Relaxed structures: Aem2 Ta3S2(010) on P-4m2 CdZnTe2(100) [zincblende (110)]

2 cells of Ta3S2(010) on 3 of CdZnTe2(100), with [100] along [011]; the film is strained by +4.0% and −2.9% in the plane and +0.2% along its normal. The learned potential PET-MAD placed the film on the substrate, for up to three pairs of terminations. DFT then relaxed up to 6 Å on each side of the interface, with the rest of the substrate held and the rest of the film rigid, and the same atoms of each slab alone.

The interface (15 Cd, 32 S, 48 Ta, 30 Te and 15 Zn atoms), relaxed in r2SCAN+rVV10:
140
Lattice="4.4305 6.3806 0 -8.861 6.3806 0 0 0 51.2" pbc="T T F"
Te -2.219 4.465 6.628
Te 2.211 4.465 6.628
Te -2.219 10.846 6.628
Cd -4.434 5.92 7.347
Cd -0.004 5.92 7.347
Cd -4.434 12.3 7.347
Zn -2.218 3.23 8.934
Zn 2.213 3.23 8.934
Zn -2.218 9.61 8.934
Te -0.003 1.747 8.993
Te -4.434 8.128 8.993
Te -0.003 8.128 8.993
Cd 0 0 11.197
Te -2.215 4.653 11.197
Te 2.215 4.653 11.197
Cd -4.43 6.381 11.197
Cd 0 6.381 11.197
Te -2.215 11.034 11.197
Te 0 1.727 13.413
Zn -2.215 3.19 13.413
Zn 2.215 3.19 13.413
Te -4.431 8.108 13.413
Te 0 8.108 13.413
Zn -2.215 9.571 13.413
Cd 0 0 15.628
Te -2.215 4.653 15.628
Te 2.215 4.653 15.628
Cd -4.43 6.381 15.628
Cd 0 6.381 15.628
Te -2.215 11.034 15.628
Te 0 1.727 17.843
Zn -2.215 3.19 17.843
Zn 2.215 3.19 17.843
Te -4.431 8.108 17.843
Te 0 8.108 17.843
Zn -2.215 9.571 17.843
Cd 0 0 20.058
Te -2.215 4.653 20.058
Te 2.215 4.653 20.058
Cd -4.43 6.381 20.058
Cd 0 6.381 20.058
Te -2.215 11.034 20.058
Te 0.009 1.728 22.24
Zn -2.203 3.157 22.209
Zn -2.204 9.502 22.219
Zn 2.204 3.224 22.29
Te -4.454 8.089 22.299
Te 0.031 8.06 22.361
Te -2.073 4.758 24.323
Te -2.292 11.076 24.337
Cd -4.414 6.244 24.439
Te 2.197 4.64 24.542
Cd 4.361 6.421 24.467
Cd 0.094 6.532 24.804
Zn -2.075 2.944 26.137
Zn -6.579 9.122 26.373
Zn -2.4 9.468 26.354
Te -0.012 1.565 26.769
Te -4.353 7.78 26.756
Te -0.013 8.478 26.863
S -1.883 6.293 28.719
S -2.747 10.11 28.715
S 1.819 6.656 28.752
S -6.362 9.703 28.754
Ta -0.163 7.646 29.893
Ta -3.337 7.954 29.877
S -0.807 3.18 30.031
S -3.795 3.617 30.03
S -5.218 6.374 30.046
Ta -4.659 10.931 30.006
Ta 1.057 4.774 30.054
S -8.217 6.837 30.053
Ta -1.914 5.239 30.923
Ta -6.327 8.427 30.921
Ta -1.635 10.39 30.907
Ta 2.793 7.207 30.957
Ta -1.787 7.81 32.347
Ta -3.65 2.856 32.354
Ta -0.024 3.306 32.375
Ta 2.645 4.616 32.408
Ta -8.07 6.049 32.377
Ta 0.436 6.243 32.392
Ta -4.452 6.5 32.357
Ta -3.981 9.419 32.368
Ta -1.91 5.208 33.807
Ta 2.805 7.219 33.8
Ta -6.34 8.399 33.807
Ta -1.626 10.409 33.8
S -0.773 3.164 34.681
S -3.774 3.645 34.677
S -5.204 6.354 34.681
S -8.204 6.835 34.677
Ta 1.103 4.763 34.815
Ta -0.192 7.709 34.804
Ta -3.328 7.953 34.815
Ta -4.623 10.899 34.804
S -1.918 6.329 35.969
S 1.774 6.862 35.974
S -6.349 9.519 35.969
S -2.657 10.053 35.974
S 0.303 4.731 37.407
S -4.127 7.921 37.407
S -0.435 8.457 37.403
S -4.865 11.647 37.403
Ta 2.031 6.112 38.572
Ta -1.1 6.354 38.564
Ta -2.4 9.303 38.572
Ta -5.53 9.544 38.564
S -1.557 2.048 38.695
S -2.985 4.762 38.691
S -5.988 5.239 38.695
S -7.415 7.952 38.691
Ta 0.305 3.612 39.569
Ta -4.126 6.803 39.569
Ta 0.596 8.815 39.578
Ta -3.834 12.005 39.578
Ta -1.391 1.246 41.003
Ta -5.821 4.436 41.003
Ta 2.628 4.655 40.967
Ta -2.225 4.886 41.001
Ta 0.406 6.238 40.967
Ta -1.802 7.846 40.967
Ta -6.656 8.076 41.001
Ta -4.024 9.429 40.967
Ta 0.283 3.619 42.421
Ta -4.148 6.809 42.421
Ta 0.591 8.829 42.418
Ta -3.839 12.02 42.418
S -2.962 4.799 43.347
Ta 1.999 6.08 43.33
Ta -1.112 6.393 43.343
S -7.393 7.989 43.347
Ta -2.432 9.27 43.33
Ta -5.542 9.583 43.343
S -1.576 1.993 43.353
S -6.007 5.183 43.353
S 0.319 4.852 44.618
S -4.112 8.042 44.618
S -0.535 8.396 44.627
S -4.966 11.586 44.627

The strained slab of Aem2 Ta3S2(010) alone (32 S and 48 Ta atoms), relaxed in r2SCAN+rVV10:
80
Lattice="4.4305 6.3806 0 -8.861 6.3806 0 0 0 30.24" pbc="T T F"
S -1.916 6.471 7.133
S 1.664 6.812 7.128
S -6.346 9.663 7.132
S -2.765 10 7.126
S -0.794 3.216 8.447
S -3.82 3.631 8.437
Ta 1.075 4.812 8.417
S -5.225 6.406 8.447
S -8.251 6.821 8.436
Ta -0.233 7.697 8.423
Ta -3.357 8.002 8.419
Ta -4.66 10.884 8.425
Ta -1.911 5.269 9.335
Ta 2.765 7.211 9.346
Ta -6.341 8.46 9.334
Ta -1.666 10.402 9.347
Ta -3.663 2.873 10.788
Ta -0.032 3.326 10.791
Ta 2.635 4.631 10.821
Ta -8.093 6.064 10.787
Ta 0.433 6.248 10.825
Ta -4.463 6.516 10.791
Ta -1.796 7.821 10.821
Ta -3.997 9.438 10.826
Ta -1.918 5.221 12.237
Ta 2.796 7.232 12.23
Ta -6.349 8.412 12.237
Ta -1.634 10.422 12.23
S -0.782 3.176 13.11
S -3.783 3.658 13.107
S -5.212 6.367 13.11
S -8.213 6.848 13.107
Ta 1.094 4.776 13.244
Ta -0.201 7.722 13.234
Ta -3.336 7.966 13.244
Ta -4.631 10.912 13.234
S -1.927 6.342 14.398
S 1.765 6.875 14.404
S -6.357 9.532 14.398
S -2.665 10.066 14.404
S 0.295 4.743 15.837
S -4.136 7.934 15.837
S -0.443 8.47 15.833
S -4.874 11.66 15.833
Ta 2.022 6.125 17.002
Ta -1.108 6.367 16.993
Ta -2.408 9.316 17.002
Ta -5.539 9.557 16.993
S -1.566 2.061 17.124
S -2.993 4.775 17.121
S -5.996 5.252 17.124
S -7.424 7.965 17.121
Ta 0.296 3.625 17.999
Ta -4.134 6.815 17.999
Ta 0.588 8.828 18.008
Ta -3.843 12.018 18.008
Ta -1.399 1.259 19.432
Ta -5.83 4.449 19.432
Ta 2.62 4.668 19.396
Ta -2.234 4.899 19.43
Ta 0.398 6.251 19.396
Ta -1.811 7.858 19.396
Ta -6.664 8.089 19.43
Ta -4.033 9.441 19.396
Ta 0.583 8.842 20.848
Ta -3.848 12.033 20.848
Ta 0.274 3.631 20.85
Ta -4.156 6.822 20.85
S -1.585 2.006 21.783
S -2.971 4.812 21.776
S -6.015 5.196 21.783
Ta 1.99 6.093 21.76
Ta -1.12 6.405 21.772
S -7.401 8.002 21.776
Ta -2.44 9.283 21.76
Ta -5.551 9.596 21.772
S 0.31 4.865 23.047
S -4.12 8.055 23.047
S -0.544 8.409 23.057
S -4.974 11.599 23.057

The interface (15 Cd, 32 S, 48 Ta, 30 Te and 15 Zn atoms), relaxed in r2SCAN+rVV10:
140
Lattice="4.4305 6.3806 0 -8.861 6.3806 0 0 0 51.2" pbc="T T F"
Te -0.002 1.645 6.521
Te -4.432 8.025 6.521
Te -0.002 8.025 6.521
Zn -2.219 2.778 7.309
Zn -6.649 9.159 7.309
Zn -2.218 9.159 7.309
Cd 0.002 0.088 8.864
Cd -4.429 6.468 8.864
Cd 0.001 6.468 8.864
Te -2.216 4.718 9.034
Te 2.215 4.718 9.034
Te -2.216 11.098 9.034
Te 0 1.727 11.189
Zn -2.215 3.19 11.189
Zn 2.215 3.19 11.189
Te -4.431 8.108 11.189
Te 0 8.108 11.189
Zn -2.215 9.571 11.189
Cd 0 0 13.405
Te -2.215 4.653 13.405
Te 2.215 4.653 13.405
Cd -4.43 6.381 13.405
Cd 0 6.381 13.405
Te -2.215 11.034 13.405
Te 0 1.727 15.62
Zn -2.215 3.19 15.62
Zn 2.215 3.19 15.62
Te -4.431 8.108 15.62
Te 0 8.108 15.62
Zn -2.215 9.571 15.62
Cd 0 0 17.835
Te -2.215 4.653 17.835
Te 2.215 4.653 17.835
Cd -4.43 6.381 17.835
Cd 0 6.381 17.835
Te -2.215 11.034 17.835
Te 0 1.727 20.05
Zn -2.215 3.19 20.05
Zn 2.215 3.19 20.05
Te -4.431 8.108 20.05
Te 0 8.108 20.05
Zn -2.215 9.571 20.05
Te 2.206 4.672 22.217
Cd -4.431 6.316 22.207
Cd 0.001 6.384 22.245
Cd -0.023 0.041 22.288
Te -2.192 4.635 22.314
Te -2.25 11.024 22.261
Te -4.51 8.133 24.344
Zn 2.152 3.249 24.431
Te 0.088 8.148 24.434
Zn -2.207 9.45 24.404
Te -0.03 1.729 24.543
Zn -2.185 3.301 24.662
Cd -4.674 6.167 26.224
Cd -4.399 12.273 26.2
Cd 0.114 6.139 26.298
Te 2.193 4.432 26.727
Te -2.207 10.661 26.692
Te -2.287 4.889 26.788
S -0.46 3.162 28.875
S -5.004 6.578 28.878
S 0.267 9.18 28.852
S -4.166 12.555 28.906
Ta -2.435 4.128 30.034
Ta -5.595 4.447 30.041
S -1.627 6.471 30.146
Ta -1.186 1.262 30.183
S 1.376 6.051 30.154
Ta -6.909 7.41 30.156
S -3.039 9.245 30.171
S -6.045 9.703 30.177
Ta 0.533 3.692 31.083
Ta -3.889 6.88 31.055
Ta 0.26 8.103 31.053
Ta -4.152 11.292 31.061
Ta 0.391 1.103 32.546
Ta -1.818 2.726 32.525
Ta -4.04 4.293 32.489
Ta -1.473 5.719 32.485
Ta -6.236 5.905 32.513
Ta 2.152 6.171 32.506
Ta -5.897 8.918 32.51
Ta -2.275 9.365 32.493
Ta 0.551 3.703 33.936
Ta -3.879 6.893 33.936
Ta 0.267 8.073 33.943
Ta -4.163 11.264 33.943
S 1.404 6.029 34.816
S -1.597 6.51 34.813
S -3.026 9.219 34.816
S -6.027 9.7 34.813
Ta -2.446 4.193 34.94
Ta -6.876 7.384 34.94
Ta -1.151 1.247 34.95
Ta -5.581 4.437 34.95
S -0.48 3.347 36.11
S -4.91 6.537 36.11
S 0.259 9.194 36.104
S -4.172 12.384 36.104
S -2.688 4.941 37.539
S 2.48 7.596 37.543
S -7.119 8.132 37.539
S -1.95 10.786 37.543
Ta -0.223 2.597 38.708
Ta -3.353 2.838 38.699
Ta -4.653 5.787 38.708
Ta -7.784 6.028 38.699
S 0.62 4.913 38.83
S -0.808 7.627 38.827
S -3.811 8.104 38.83
S -5.238 10.817 38.827
Ta -1.657 5.299 39.714
Ta 2.482 6.477 39.705
Ta -6.088 8.49 39.714
Ta -1.948 9.667 39.705
Ta 0.375 1.14 41.102
Ta -1.847 2.723 41.102
Ta 0.786 4.111 41.139
Ta -4.056 4.33 41.102
Ta -6.278 5.913 41.102
Ta -3.644 7.301 41.139
Ta -0.048 7.751 41.136
Ta -4.479 10.941 41.136
Ta -1.662 5.314 42.554
Ta 2.46 6.484 42.556
Ta -6.093 8.504 42.554
Ta -1.97 9.674 42.556
Ta -0.255 2.564 43.466
Ta -3.365 2.877 43.478
S 0.601 4.858 43.489
Ta -4.685 5.754 43.466
Ta -7.796 6.067 43.478
S -0.785 7.664 43.482
S -3.83 8.048 43.489
S -5.216 10.854 43.482
S -2.789 4.88 44.763
S 2.496 7.717 44.753
S -7.219 8.071 44.763
S -1.935 10.907 44.753
